Relaxed structures: Ia-3 Pr2O3(100) on I-4 Cu2ZnSnS4(100)

1 cell of Pr2O3(100) on 2 of Cu2ZnSnS4(100), with [010] along [001]; the film is strained by −3.8% and −4.0% in the plane and +4.9% along its normal. The learned potential PET-MAD placed the film on the substrate, for up to three pairs of terminations. DFT then relaxed up to 6 Å on each side of the interface, with the rest of the substrate held and the rest of the film rigid, and the same atoms of each slab alone.

The interface (36 Cu, 96 O, 64 Pr, 72 S, 18 Sn and 18 Zn atoms), relaxed in r2SCAN+rVV10:
304
Lattice="0 10.7689 0 -10.7916 0 0 0 0 64" pbc="T T F"
S -8.949 4.797 6.869
S -3.553 4.797 6.869
S -7.422 6.274 6.973
S -2.027 6.274 6.973
Sn -8.668 8.341 8.083
Sn -3.272 8.341 8.083
Zn -5.405 5.524 8.259
Zn -0.009 5.524 8.259
Cu -8.528 3.329 8.458
Cu -3.132 3.329 8.458
Cu -10.445 10.395 8.848
Cu -5.049 10.395 8.848
S -9.293 1.409 9.391
S -3.897 1.409 9.391
S -6.723 4.079 9.544
S -1.327 4.079 9.544
S -6.783 9.297 9.556
S -1.387 9.297 9.556
S -9.54 6.74 9.767
S -4.144 6.74 9.767
Sn -10.755 2.68 10.947
Sn -5.36 2.68 10.947
Cu -8.086 5.37 10.862
Cu -2.69 5.37 10.862
Zn -8.018 10.751 10.855
Zn -2.622 10.751 10.855
Cu -5.447 8.118 11.009
Cu -0.051 8.118 11.009
S -6.726 6.667 12.214
S -1.33 6.667 12.214
S -9.498 9.521 12.224
S -4.102 9.521 12.224
S -6.78 1.289 12.34
S -1.385 1.289 12.34
S -9.333 4.083 12.322
S -3.938 4.083 12.322
Cu -5.396 0 13.619
Cu 0 0 13.619
Cu -8.094 2.692 13.619
Cu -2.698 2.692 13.619
Zn -5.396 5.385 13.619
Zn 0 5.385 13.619
Sn -8.094 8.077 13.619
Sn -2.698 8.077 13.619
S -9.399 1.3 14.89
S -4.003 1.3 14.89
S -6.823 4.085 14.924
S -1.428 4.085 14.924
S -9.486 6.684 15.047
S -4.091 6.684 15.047
S -6.666 9.469 15.012
S -1.27 9.469 15.012
Zn -8.094 0 16.317
Zn -2.698 0 16.317
Sn -5.396 2.692 16.317
Sn 0 2.692 16.317
Cu -8.094 5.385 16.317
Cu -2.698 5.385 16.317
Cu -5.396 8.077 16.317
Cu 0 8.077 16.317
S -6.701 6.684 17.587
S -1.305 6.684 17.587
S -9.521 9.469 17.622
S -4.125 9.469 17.622
S -6.789 1.3 17.744
S -1.393 1.3 17.744
S -9.364 4.085 17.71
S -3.968 4.085 17.71
Cu -5.396 0 19.015
Cu 0 0 19.015
Cu -8.094 2.692 19.015
Cu -2.698 2.692 19.015
Zn -5.396 5.385 19.015
Zn 0 5.385 19.015
Sn -8.094 8.077 19.015
Sn -2.698 8.077 19.015
S -9.399 1.3 20.285
S -4.003 1.3 20.285
S -6.823 4.085 20.32
S -1.428 4.085 20.32
S -9.486 6.684 20.442
S -4.091 6.684 20.442
S -6.666 9.469 20.408
S -1.27 9.469 20.408
Zn -8.094 0 21.713
Zn -2.698 0 21.713
Sn -5.396 2.692 21.713
Sn 0 2.692 21.713
Cu -8.094 5.385 21.713
Cu -2.698 5.385 21.713
Cu -5.396 8.077 21.713
Cu 0 8.077 21.713
S -6.701 6.684 22.983
S -1.305 6.684 22.983
S -9.521 9.469 23.018
S -4.125 9.469 23.018
S -6.789 1.3 23.14
S -1.393 1.3 23.14
S -9.364 4.085 23.106
S -3.968 4.085 23.106
Cu -5.396 0 24.411
Cu 0 0 24.411
Cu -8.094 2.692 24.411
Cu -2.698 2.692 24.411
Zn -5.396 5.385 24.411
Zn 0 5.385 24.411
Sn -8.094 8.077 24.411
Sn -2.698 8.077 24.411
S -9.406 1.305 25.659
S -4.022 1.323 25.652
S -6.807 4.058 25.703
S -1.407 4.056 25.703
S -9.483 6.691 25.836
S -4.102 6.695 25.822
S -6.663 9.478 25.79
S -1.277 9.483 25.785
Zn -8.096 0.035 27.077
Sn -10.765 2.684 27.145
Sn -5.364 2.704 27.148
Cu -8.074 5.393 27.089
Cu -2.699 5.395 27.061
Cu -5.379 8.109 27.12
Cu -0.014 8.096 27.119
Zn -2.786 10.749 27.072
S -6.652 6.673 28.314
S -1.323 6.682 28.295
S -4.066 9.424 28.402
S -9.478 9.487 28.388
S -1.454 1.256 28.528
S -9.301 4.091 28.487
S -3.933 4.143 28.48
S -6.783 1.26 28.576
Cu -0.589 10.14 29.317
Cu -5.899 10.142 29.395
Cu -2.267 3.135 29.489
Cu -7.551 3.177 29.502
Zn -0.068 5.437 29.78
Sn -8.078 8.028 29.753
Zn -5.179 5.603 29.928
Sn -2.303 8.328 29.94
O -6.748 9.066 30.777
S -1.144 3.965 31.116
S -6.579 4.246 31.099
S -9.576 6.826 31.146
S -3.853 6.962 31.23
Pr -9.136 3.866 32.62
Pr -4.995 9.807 32.556
Pr -6.918 6.797 32.918
Pr -1.578 1.533 32.987
O -3.104 10.576 33.513
O -0.032 3.064 33.849
O -8.249 8.325 33.913
O -5.959 0.268 34.045
O -8.042 2.607 34.023
O -5.592 5.321 33.955
O -8.553 5.484 34.071
O -5.328 8.185 34.072
O -0.327 0.176 34.289
O -2.828 2.721 34.371
O -1.544 6.838 34.777
Pr -4.086 6.47 35.29
Pr -9.8 7.201 35.275
Pr -1.794 9.395 35.273
Pr -4.287 1.21 35.4
Pr -9.655 1.63 35.431
Pr -6.937 4.155 35.446
Pr -1.353 4.277 35.378
Pr -6.969 9.44 35.49
O -5.402 2.789 36.645
O -8.479 0.06 36.672
O -10.607 5.566 36.721
O -3.287 8.12 36.704
O -2.638 0.23 36.809
O -0.483 2.654 36.873
O -5.762 5.767 36.879
O -8.169 7.871 36.894
O -0.269 8.58 36.879
O -8.323 3.04 37.029
O -2.858 5.143 36.965
O -5.571 10.601 37.028
Pr -1.545 6.854 37.921
Pr -6.951 1.435 38.006
Pr -9.927 4.117 38.346
Pr -4.534 4.171 38.313
Pr -9.387 9.476 38.314
Pr -3.974 9.536 38.344
Pr -1.56 1.44 38.643
Pr -6.957 6.824 38.642
O -2.931 3.083 39.629
O -8.326 5.182 39.629
O -5.585 8.467 39.629
O -0.189 10.567 39.628
O -8.03 0.287 39.746
O -5.88 2.595 39.747
O -0.484 5.672 39.748
O -2.635 7.979 39.748
O -3.111 0.133 40.022
O -0.008 2.748 40.02
O -5.404 5.518 40.021
O -8.508 8.132 40.021
Pr -9.654 1.117 41.251
Pr -4.259 1.764 41.252
Pr -6.956 4.133 41.251
Pr -1.56 4.133 41.251
Pr -9.654 6.502 41.252
Pr -4.258 7.149 41.251
Pr -6.956 9.517 41.251
Pr -1.559 9.517 41.251
O -5.405 0.134 42.48
O -8.508 2.747 42.48
O -3.111 5.518 42.48
O -0.008 8.132 42.48
O -0.484 0.288 42.755
O -2.636 2.595 42.756
O -8.031 5.672 42.756
O -5.88 7.979 42.757
O -5.586 3.082 42.874
O -0.189 5.183 42.874
O -2.93 8.468 42.873
O -8.326 10.566 42.873
Pr -6.957 1.44 43.861
Pr -1.56 6.825 43.86
Pr -9.339 4.133 44.193
Pr -3.943 4.133 44.192
Pr -9.968 9.518 44.193
Pr -4.572 9.518 44.192
Pr -1.561 1.44 44.525
Pr -6.956 6.825 44.526
O -0.19 3.083 45.511
O -5.585 5.183 45.511
O -8.326 8.468 45.512
O -2.931 10.566 45.512
O -5.88 0.287 45.631
O -8.031 2.594 45.63
O -2.635 5.671 45.629
O -0.484 7.98 45.63
O -0.009 0.133 45.904
O -3.113 2.748 45.904
O -8.507 5.518 45.905
O -5.403 8.132 45.903
Pr -4.258 1.117 47.135
Pr -9.654 1.764 47.134
Pr -6.955 4.132 47.133
Pr -1.56 4.133 47.134
Pr -4.258 6.501 47.133
Pr -9.654 7.149 47.134
Pr -6.955 9.517 47.134
Pr -1.56 9.517 47.134
O -8.507 0.134 48.363
O -5.404 2.748 48.363
O -0.009 5.518 48.363
O -3.113 8.132 48.363
O -2.635 0.287 48.639
O -0.484 2.595 48.639
O -5.88 5.672 48.637
O -8.032 7.979 48.639
O -8.326 3.083 48.756
O -2.93 5.182 48.756
O -0.19 8.467 48.757
O -5.585 10.567 48.757
Pr -6.956 1.441 49.743
Pr -1.561 6.824 49.744
Pr -9.968 4.134 50.075
Pr -4.572 4.133 50.075
Pr -9.339 9.518 50.075
Pr -3.943 9.517 50.076
Pr -1.559 1.426 50.394
Pr -6.954 6.827 50.473
O -2.963 2.998 51.385
O -0.16 10.607 51.419
O -8.239 5.085 51.482
O -0.343 5.775 51.501
O -2.764 7.881 51.52
O -5.667 8.585 51.484
O -8.027 0.224 51.599
O -5.875 2.665 51.601
O -5.23 5.582 51.698
O -8.688 8.087 51.72
O -3.046 0.052 51.801
O -0.047 2.788 51.756
Pr -1.623 4.232 52.94
Pr -1.531 9.36 52.943
Pr -9.664 1.268 52.988
Pr -4.229 1.622 53.041
Pr -6.726 4.312 53.136
Pr -7.163 9.329 53.139
Pr -9.489 6.431 53.17
Pr -4.416 7.187 53.195
O -6.933 6.839 53.684
O -8.218 2.718 54.15
O -5.74 0.178 54.189
O -0.476 0.217 54.428
O -2.601 2.631 54.389
O -3.234 5.461 54.356
O -0.249 5.309 54.459
O -10.585 8.184 54.538
O -2.858 8.351 54.538
O -5.493 3.08 54.861
O -8.492 10.552 54.898
Pr -6.964 1.48 55.483
Pr -1.62 6.703 55.654
Pr -10.304 9.853 55.882
Pr -3.549 3.816 56.016
O -2.46 5.313 57.144

The strained slab of Ia-3 Pr2O3(100) alone (96 O and 64 Pr atoms), relaxed in r2SCAN+rVV10:
160
Lattice="0 10.7689 0 -10.7916 0 0 0 0 40.32" pbc="T T F"
O -5.982 8.253 7.253
Pr -4.972 9.787 8.505
Pr -8.956 3.804 8.584
Pr -6.83 6.97 8.847
Pr -1.537 1.381 9.018
O -0.007 3.118 9.508
O -3.012 10.488 9.537
O -5.559 5.283 9.836
O -8.629 5.468 9.926
O -8.296 8.369 9.902
O -5.959 0.298 10.019
O -7.962 2.606 9.989
O -5.293 8.207 10.147
O -2.743 2.66 10.322
O -0.287 0.178 10.352
O -1.549 6.797 10.715
Pr -4.066 6.452 11.248
Pr -1.299 4.307 11.301
Pr -9.792 7.202 11.253
Pr -1.797 9.332 11.302
Pr -4.28 1.199 11.38
Pr -9.606 1.658 11.425
Pr -6.884 4.237 11.426
Pr -6.969 9.468 11.446
O -8.496 0.096 12.648
O -5.392 2.812 12.59
O -10.575 5.536 12.678
O -3.268 8.08 12.71
O -2.628 0.216 12.797
O -0.444 2.65 12.801
O -2.816 5.079 12.892
O -5.728 5.758 12.852
O -8.14 7.866 12.865
O -0.244 8.54 12.885
O -8.292 3.064 12.974
O -5.565 10.62 13.01
Pr -1.532 6.818 13.894
Pr -6.935 1.451 13.979
Pr -9.899 4.113 14.317
Pr -4.5 4.159 14.283
Pr -9.362 9.466 14.292
Pr -3.959 9.532 14.318
Pr -1.531 1.433 14.613
Pr -6.928 6.817 14.613
O -2.902 3.076 15.6
O -8.298 5.175 15.6
O -5.557 8.46 15.599
O -0.161 10.56 15.598
O -8.002 0.28 15.717
O -5.852 2.588 15.717
O -0.456 5.664 15.718
O -2.607 7.971 15.718
O -3.083 0.126 15.992
O -10.771 2.741 15.991
O -5.376 5.511 15.992
O -8.48 8.125 15.992
Pr -9.625 1.11 17.221
Pr -4.23 1.757 17.222
Pr -6.928 4.125 17.222
Pr -1.531 4.125 17.222
Pr -9.625 6.494 17.223
Pr -4.23 7.141 17.222
Pr -6.927 9.51 17.221
Pr -1.531 9.51 17.221
O -5.376 0.127 18.451
O -8.48 2.74 18.451
O -3.083 5.511 18.45
O -10.771 8.125 18.451
O -0.456 0.281 18.725
O -2.607 2.587 18.726
O -8.003 5.664 18.726
O -5.851 7.972 18.727
O -5.557 3.075 18.845
O -0.161 5.175 18.845
O -2.902 8.461 18.843
O -8.298 10.559 18.843
Pr -6.928 1.433 19.831
Pr -1.532 6.818 19.831
Pr -9.31 4.125 20.163
Pr -3.914 4.126 20.162
Pr -9.94 9.511 20.163
Pr -4.544 9.511 20.162
Pr -1.532 1.433 20.495
Pr -6.927 6.818 20.496
O -0.161 3.076 21.482
O -5.556 5.176 21.481
O -8.298 8.46 21.482
O -2.902 10.559 21.483
O -5.852 0.28 21.601
O -8.002 2.587 21.601
O -2.606 5.664 21.6
O -0.456 7.972 21.6
O -10.771 0.126 21.874
O -3.084 2.741 21.874
O -8.479 5.511 21.875
O -5.375 8.125 21.873
Pr -4.229 1.11 23.105
Pr -9.625 1.757 23.105
Pr -6.926 4.125 23.104
Pr -1.532 4.125 23.104
Pr -4.229 6.494 23.104
Pr -9.626 7.142 23.105
Pr -6.927 9.51 23.105
Pr -1.532 9.51 23.105
O -8.479 0.127 24.333
O -5.376 2.741 24.334
O -10.772 5.511 24.333
O -3.084 8.125 24.334
O -2.607 0.28 24.609
O -0.455 2.588 24.61
O -5.851 5.665 24.608
O -8.003 7.972 24.609
O -8.297 3.076 24.726
O -2.902 5.175 24.726
O -0.162 8.46 24.728
O -5.557 10.56 24.727
Pr -6.927 1.434 25.713
Pr -1.533 6.817 25.714
Pr -9.94 4.127 26.045
Pr -4.544 4.126 26.046
Pr -9.31 9.511 26.045
Pr -3.914 9.51 26.046
Pr -1.53 1.419 26.365
Pr -6.926 6.82 26.443
O -2.934 2.99 27.355
O -0.131 10.6 27.389
O -8.21 5.078 27.452
O -0.315 5.767 27.471
O -2.735 7.874 27.49
O -5.639 8.578 27.455
O -7.999 0.216 27.57
O -5.847 2.657 27.571
O -0.018 2.78 27.726
O -5.202 5.575 27.668
O -8.66 8.08 27.691
O -3.017 0.045 27.771
Pr -1.594 4.225 28.911
Pr -1.502 9.353 28.913
Pr -9.636 1.261 28.959
Pr -4.201 1.615 29.012
Pr -6.697 4.304 29.107
Pr -9.46 6.424 29.14
Pr -7.134 9.322 29.109
Pr -4.387 7.18 29.165
O -6.904 6.832 29.654
O -8.19 2.711 30.12
O -5.712 0.171 30.159
O -3.205 5.454 30.326
O -0.447 0.21 30.398
O -2.573 2.624 30.359
O -0.22 5.302 30.429
O -10.556 8.177 30.508
O -2.83 8.344 30.508
O -5.464 3.073 30.831
O -8.463 10.545 30.868
Pr -6.936 1.473 31.454
Pr -1.591 6.696 31.624
Pr -10.275 9.846 31.853
Pr -3.521 3.809 31.986
O -2.432 5.306 33.114

The interface (36 Cu, 96 O, 64 Pr, 72 S, 18 Sn and 18 Zn atoms), relaxed in r2SCAN+rVV10:
304
Lattice="0 10.7689 0 -10.7916 0 0 0 0 64" pbc="T T F"
S -8.949 4.797 6.884
S -3.553 4.797 6.884
S -7.422 6.274 6.988
S -2.027 6.274 6.988
Sn -8.668 8.341 8.098
Sn -3.272 8.341 8.098
Zn -5.405 5.524 8.274
Zn -0.009 5.524 8.274
Cu -8.528 3.329 8.474
Cu -3.132 3.329 8.474
Cu -10.445 10.395 8.864
Cu -5.049 10.395 8.864
S -9.293 1.409 9.407
S -3.897 1.409 9.407
S -6.723 4.079 9.559
S -1.327 4.079 9.559
S -6.783 9.297 9.572
S -1.387 9.297 9.572
S -9.54 6.74 9.782
S -4.144 6.74 9.782
Cu -8.086 5.37 10.877
Cu -2.69 5.37 10.877
Zn -8.018 10.751 10.87
Zn -2.622 10.751 10.87
Sn -10.755 2.68 10.962
Sn -5.36 2.68 10.962
Cu -5.447 8.118 11.025
Cu -0.051 8.118 11.025
S -6.726 6.667 12.229
S -1.33 6.667 12.229
S -9.498 9.521 12.239
S -4.102 9.521 12.239
S -9.333 4.083 12.338
S -3.938 4.083 12.338
S -6.78 1.289 12.355
S -1.385 1.289 12.355
Cu -5.396 0 13.634
Cu 0 0 13.634
Cu -8.094 2.692 13.634
Cu -2.698 2.692 13.634
Zn -5.396 5.385 13.634
Zn 0 5.385 13.634
Sn -8.094 8.077 13.634
Sn -2.698 8.077 13.634
S -9.399 1.3 14.905
S -4.003 1.3 14.905
S -6.823 4.085 14.94
S -1.428 4.085 14.94
S -6.666 9.469 15.027
S -1.27 9.469 15.027
S -9.486 6.684 15.062
S -4.091 6.684 15.062
Zn -8.094 0 16.332
Zn -2.698 0 16.332
Sn -5.396 2.692 16.332
Sn 0 2.692 16.332
Cu -8.094 5.385 16.332
Cu -2.698 5.385 16.332
Cu -5.396 8.077 16.332
Cu 0 8.077 16.332
S -6.701 6.684 17.603
S -1.305 6.684 17.603
S -9.521 9.469 17.637
S -4.125 9.469 17.637
S -9.364 4.085 17.725
S -3.968 4.085 17.725
S -6.789 1.3 17.76
S -1.393 1.3 17.76
Cu -5.396 0 19.03
Cu 0 0 19.03
Cu -8.094 2.692 19.03
Cu -2.698 2.692 19.03
Zn -5.396 5.385 19.03
Zn 0 5.385 19.03
Sn -8.094 8.077 19.03
Sn -2.698 8.077 19.03
S -9.399 1.3 20.301
S -4.003 1.3 20.301
S -6.823 4.085 20.335
S -1.428 4.085 20.335
S -6.666 9.469 20.423
S -1.27 9.469 20.423
S -9.486 6.684 20.458
S -4.091 6.684 20.458
Zn -8.094 0 21.728
Zn -2.698 0 21.728
Sn -5.396 2.692 21.728
Sn 0 2.692 21.728
Cu -8.094 5.385 21.728
Cu -2.698 5.385 21.728
Cu -5.396 8.077 21.728
Cu 0 8.077 21.728
S -6.701 6.684 22.999
S -1.305 6.684 22.999
S -9.521 9.469 23.033
S -4.125 9.469 23.033
S -9.364 4.085 23.121
S -3.968 4.085 23.121
S -6.789 1.3 23.156
S -1.393 1.3 23.156
Cu -5.396 0 24.426
Cu 0 0 24.426
Cu -8.094 2.692 24.426
Cu -2.698 2.692 24.426
Zn -5.396 5.385 24.426
Zn 0 5.385 24.426
Sn -8.094 8.077 24.426
Sn -2.698 8.077 24.426
S -9.359 1.27 25.674
S -3.999 1.295 25.669
S -6.827 4.072 25.716
S -1.433 4.088 25.716
S -6.67 9.5 25.796
S -1.263 9.451 25.822
S -9.533 6.719 25.854
S -4.096 6.727 25.853
Sn -0.01 2.631 27.076
Sn -5.356 2.712 27.122
Cu -8.16 5.379 27.083
Cu -2.66 5.466 27.108
Cu -5.367 8.182 27.133
Zn -2.74 10.724 27.1
Zn -8.081 0.009 27.176
Cu -0.008 8.085 27.231
S -6.717 6.723 28.192
S -9.444 4.076 28.436
S -3.873 4.095 28.439
S -1.394 1.228 28.515
S -1.36 6.732 28.48
S -9.441 9.446 28.457
S -4.165 9.569 28.531
S -6.646 1.241 28.601
Cu -7.723 3.068 29.328
Cu -0.452 10.183 29.462
Zn -5.441 5.463 29.636
Cu -4.643 0.629 29.807
Cu -2.747 2.598 29.764
Zn -0.205 5.18 29.938
Sn -7.728 8.234 29.926
Sn -2.767 8.115 29.959
S -9.349 6.527 30.823
S -6.634 4.035 30.932
O -1.536 9.396 30.902
O -3.795 1.644 31.107
S -1.386 3.733 31.153
S -4.288 6.778 31.21
Pr -4.113 3.777 32.465
Pr -10.552 8.525 32.523
Pr -2.041 0.787 32.708
Pr -7.301 6.1 32.958
O -8.716 8.017 33.794
O -0.422 2.118 33.907
O -5.875 4.347 33.894
O -0.829 7.213 33.877
O -3.481 10.125 33.874
O -3.03 5.094 33.991
O -0.604 10.077 34.013
O -3.304 2.236 34.064
O -8.677 5.033 34.362
O -5.936 7.292 34.365
Pr -1.634 3.687 35.123
Pr -2.234 8.61 35.133
Pr -4.632 5.727 35.445
Pr -10.002 6.585 35.414
Pr -4.279 0.683 35.537
Pr -7.383 3.519 35.465
Pr -7.242 8.768 35.455
Pr -10.423 0.821 35.552
O -5.804 2.11 36.632
O -8.836 10.181 36.628
O -0.253 4.93 36.672
O -3.567 7.407 36.7
O -1.013 2.008 36.9
O -8.829 2.267 36.863
O -6.353 4.902 36.937
O -8.308 7.376 36.908
O -0.624 7.891 36.931
O -5.824 10.025 36.869
O -2.834 10.316 36.862
O -3.206 4.44 36.999
Pr -7.327 0.768 37.937
Pr -1.915 6.159 37.966
Pr -10.336 3.458 38.316
Pr -4.899 3.466 38.334
Pr -9.737 8.839 38.329
Pr -4.309 8.851 38.328
Pr -1.925 0.768 38.653
Pr -7.32 6.152 38.653
O -3.295 2.411 39.64
O -8.691 4.51 39.64
O -5.949 7.795 39.639
O -0.553 9.894 39.639
O -6.244 1.921 39.758
O -0.849 4.998 39.757
O -2.999 7.306 39.757
O -8.395 10.383 39.758
O -0.373 2.075 40.032
O -5.767 4.845 40.031
O -8.871 7.46 40.032
O -3.477 10.229 40.032
Pr -10.018 0.444 41.262
Pr -4.622 1.091 41.263
Pr -7.319 3.46 41.262
Pr -1.924 3.46 41.262
Pr -10.018 5.829 41.262
Pr -4.622 6.476 41.261
Pr -7.319 8.845 41.261
Pr -1.924 8.845 41.261
O -8.871 2.074 42.49
O -3.477 4.845 42.491
O -0.373 7.459 42.49
O -5.768 10.229 42.491
O -2.999 1.921 42.766
O -8.396 4.998 42.766
O -6.244 7.305 42.765
O -0.848 10.382 42.767
O -5.949 2.41 42.885
O -0.554 4.51 42.885
O -3.294 7.796 42.883
O -8.69 9.894 42.883
Pr -7.32 0.767 43.87
Pr -1.925 6.153 43.871
Pr -9.703 3.459 44.202
Pr -4.307 3.46 44.203
Pr -10.332 8.843 44.202
Pr -4.936 8.844 44.203
Pr -1.924 0.768 44.536
Pr -7.321 6.153 44.535
O -0.553 2.41 45.521
O -5.949 4.51 45.522
O -8.69 7.795 45.523
O -3.295 9.894 45.523
O -8.394 1.921 45.64
O -2.999 4.999 45.641
O -0.848 7.306 45.641
O -6.244 10.382 45.64
O -3.475 2.075 45.915
O -8.872 4.845 45.914
O -5.768 7.459 45.914
O -0.372 10.23 45.913
Pr -4.623 0.444 47.145
Pr -10.017 1.091 47.144
Pr -7.32 3.46 47.144
Pr -1.923 3.461 47.144
Pr -4.622 5.829 47.145
Pr -10.018 6.476 47.145
Pr -7.32 8.845 47.145
Pr -1.923 8.845 47.145
O -5.769 2.075 48.373
O -0.372 4.845 48.374
O -3.475 7.459 48.373
O -8.872 10.23 48.374
O -0.848 1.921 48.648
O -6.244 4.998 48.65
O -8.395 7.306 48.649
O -3 10.383 48.649
O -8.69 2.411 48.766
O -3.294 4.509 48.766
O -0.553 7.795 48.767
O -5.95 9.895 48.768
Pr -7.321 0.768 49.754
Pr -1.924 6.152 49.753
Pr -10.332 3.459 50.086
Pr -4.936 3.459 50.085
Pr -9.703 8.845 50.086
Pr -4.307 8.844 50.085
Pr -7.317 6.155 50.423
Pr -1.927 0.769 50.469
O -8.648 4.465 51.447
O -6.378 2.01 51.514
O -0.968 4.899 51.546
O -5.988 7.85 51.453
O -8.267 10.305 51.519
O -3.4 2.309 51.568
O -2.87 7.405 51.55
O -0.444 9.996 51.57
O -5.65 4.928 51.737
O -8.979 7.383 51.738
O -0.463 2.121 51.812
O -3.385 10.184 51.81
Pr -9.675 0.702 52.924
Pr -4.97 0.835 52.915
Pr -2.019 3.494 53.03
Pr -10.007 5.735 53.035
Pr -4.632 6.575 53.035
Pr -1.831 8.82 53.032
Pr -7.072 3.661 53.281
Pr -7.567 8.647 53.289
O -3.299 5.042 54.192
O -0.538 7.274 54.19
O -8.811 2.332 54.262
O -5.829 9.981 54.267
O -5.785 2.189 54.491
O -8.84 10.122 54.506
O -8.429 5.102 54.557
O -6.195 7.215 54.562
O -0.642 4.375 54.784
O -3.188 7.949 54.792
Pr -1.918 6.158 55.504
Pr -7.311 0.772 55.888
Pr -9.443 3.719 56.045
Pr -5.174 8.602 56.047
O -8.387 2.317 57.151
O -6.224 10.013 57.154

The strained slab of Ia-3 Pr2O3(100) alone (96 O and 64 Pr atoms), relaxed in r2SCAN+rVV10:
160
Lattice="0 10.7689 0 -10.7916 0 0 0 0 40.32" pbc="T T F"
O -3.025 2.211 7.262
O -0.748 10.149 7.261
Pr -3.981 3.689 8.483
Pr -10.585 8.67 8.483
Pr -1.887 0.795 8.561
Pr -7.283 6.18 8.942
O -5.985 4.352 9.615
O -8.582 8.006 9.614
O -0.357 2.241 9.857
O -2.927 5.137 9.862
O -0.848 7.222 9.861
O -3.417 10.118 9.855
O -3.382 2.359 10.239
O -0.394 9.999 10.239
O -8.645 5.101 10.287
O -5.921 7.259 10.288
Pr -1.626 3.682 11.137
Pr -2.15 8.676 11.136
Pr -7.32 3.577 11.425
Pr -4.537 5.737 11.357
Pr -10.03 6.621 11.356
Pr -7.248 8.781 11.425
Pr -4.267 0.656 11.478
Pr -10.301 0.933 11.48
O -5.788 2.143 12.589
O -0.214 4.958 12.64
O -3.561 7.4 12.639
O -8.779 10.215 12.59
O -8.741 2.351 12.834
O -5.826 10.007 12.834
O -0.928 2.018 12.879
O -6.276 4.969 12.856
O -8.292 7.389 12.856
O -2.848 10.34 12.878
O -3.188 4.479 12.957
O -0.588 7.879 12.957
Pr -7.284 0.795 13.905
Pr -1.888 6.179 13.948
Pr -10.294 3.486 14.286
Pr -4.864 3.486 14.291
Pr -9.703 8.871 14.292
Pr -4.273 8.871 14.285
Pr -1.889 0.795 14.618
Pr -7.284 6.179 14.619
O -3.259 2.438 15.605
O -8.655 4.536 15.605
O -5.913 7.821 15.604
O -0.518 9.921 15.604
O -6.208 1.948 15.724
O -0.813 5.024 15.723
O -2.963 7.333 15.723
O -8.359 10.41 15.724
O -0.337 2.102 15.997
O -5.732 4.872 15.996
O -8.835 7.486 15.998
O -3.441 10.256 15.997
Pr -9.982 0.471 17.227
Pr -4.586 1.118 17.228
Pr -7.284 3.487 17.227
Pr -1.889 3.487 17.227
Pr -9.983 5.855 17.228
Pr -4.586 6.503 17.227
Pr -7.283 8.872 17.227
Pr -1.888 8.871 17.227
O -8.835 2.101 18.456
O -3.441 4.872 18.456
O -0.337 7.486 18.456
O -5.733 10.256 18.457
O -2.964 1.948 18.732
O -8.36 5.025 18.732
O -6.208 7.332 18.731
O -0.812 10.409 18.733
O -3.259 7.822 18.849
O -8.654 9.921 18.849
O -5.913 2.437 18.85
O -0.518 4.537 18.851
Pr -7.284 0.794 19.836
Pr -1.889 6.179 19.837
Pr -9.667 3.486 20.168
Pr -4.271 3.487 20.169
Pr -10.296 8.87 20.168
Pr -4.901 8.871 20.169
Pr -1.888 0.795 20.502
Pr -7.285 6.18 20.501
O -0.517 2.437 21.487
O -5.914 4.537 21.487
O -8.655 7.822 21.488
O -3.259 9.921 21.488
O -8.359 1.948 21.605
O -2.963 5.025 21.606
O -0.813 7.332 21.607
O -6.209 10.409 21.606
O -3.44 2.102 21.881
O -8.837 4.872 21.88
O -5.733 7.486 21.88
O -0.336 10.256 21.879
Pr -4.587 0.471 23.11
Pr -9.982 1.118 23.109
Pr -7.284 3.487 23.11
Pr -1.887 3.487 23.109
Pr -4.587 5.855 23.11
Pr -9.982 6.503 23.111
Pr -7.284 8.871 23.11
Pr -1.888 8.872 23.11
O -5.733 2.101 24.339
O -0.337 4.872 24.339
O -3.44 7.486 24.339
O -8.837 10.257 24.339
O -0.812 1.947 24.613
O -6.208 5.025 24.615
O -8.36 7.332 24.615
O -2.964 10.409 24.614
O -8.655 2.438 24.732
O -3.259 4.536 24.732
O -0.518 7.822 24.733
O -5.914 9.922 24.733
Pr -7.285 0.795 25.72
Pr -1.888 6.179 25.719
Pr -10.296 3.486 26.051
Pr -4.901 3.486 26.051
Pr -9.667 8.871 26.052
Pr -4.271 8.87 26.05
Pr -1.891 0.796 26.434
Pr -7.282 6.182 26.389
O -8.612 4.492 27.413
O -5.952 7.877 27.419
O -6.342 2.037 27.479
O -3.364 2.336 27.534
O -0.932 4.926 27.512
O -2.834 7.432 27.516
O -0.408 10.022 27.535
O -8.231 10.332 27.485
O -5.615 4.955 27.702
O -8.943 7.41 27.704
O -0.427 2.147 27.778
O -3.349 10.21 27.776
Pr -9.639 0.729 28.889
Pr -4.934 0.862 28.881
Pr -1.983 3.52 28.996
Pr -9.972 5.762 29.001
Pr -4.597 6.602 29.001
Pr -1.796 8.847 28.998
Pr -7.037 3.688 29.246
Pr -7.531 8.674 29.254
O -8.775 2.359 30.228
O -3.264 5.069 30.158
O -0.503 7.301 30.156
O -5.793 10.008 30.233
O -5.749 2.216 30.456
O -8.393 5.128 30.523
O -6.16 7.242 30.528
O -8.804 10.149 30.471
O -0.606 4.402 30.75
O -3.152 7.976 30.758
Pr -1.883 6.185 31.47
Pr -7.275 0.799 31.853
Pr -9.408 3.746 32.01
Pr -5.138 8.629 32.012
O -8.351 2.344 33.116
O -6.188 10.04 33.12
